Relaxed crystal structures

Cu2ZnSnS4 (I-4), relaxed in r2SCAN:
{"group": "I-4", "cell": {"a": 5.414, "c": 10.823}, "sites": [["Cu", "2a", 0, 0, 0], ["Cu", "2c", 0, 0.5, 0.25], ["Zn", "2b", 0, 0, 0.5], ["Sn", "2d", 0, 0.5, 0.75], ["S", "8g", 0.2422, 0.2642, 0.3791]]}

Cu2ZnGeS4 (I-4), relaxed in r2SCAN:
{"group": "I-4", "cell": {"a": 5.308, "c": 10.526}, "sites": [["Cu", "2a", 0, 0, 0], ["Cu", "2c", 0, 0.5, 0.25], ["Zn", "2b", 0, 0, 0.5], ["Ge", "2d", 0, 0.5, 0.75], ["S", "8g", 0.2423, 0.2501, 0.8729]]}

Cu2InGaS4 (I-4), relaxed in r2SCAN:
{"group": "I-4", "cell": {"a": 5.416, "c": 10.839}, "sites": [["Cu", "2a", 0, 0, 0], ["Cu", "2c", 0, 0.5, 0.25], ["In", "2b", 0, 0, 0.5], ["Ga", "2d", 0, 0.5, 0.75], ["S", "8g", 0.2342, 0.2363, 0.8685]]}
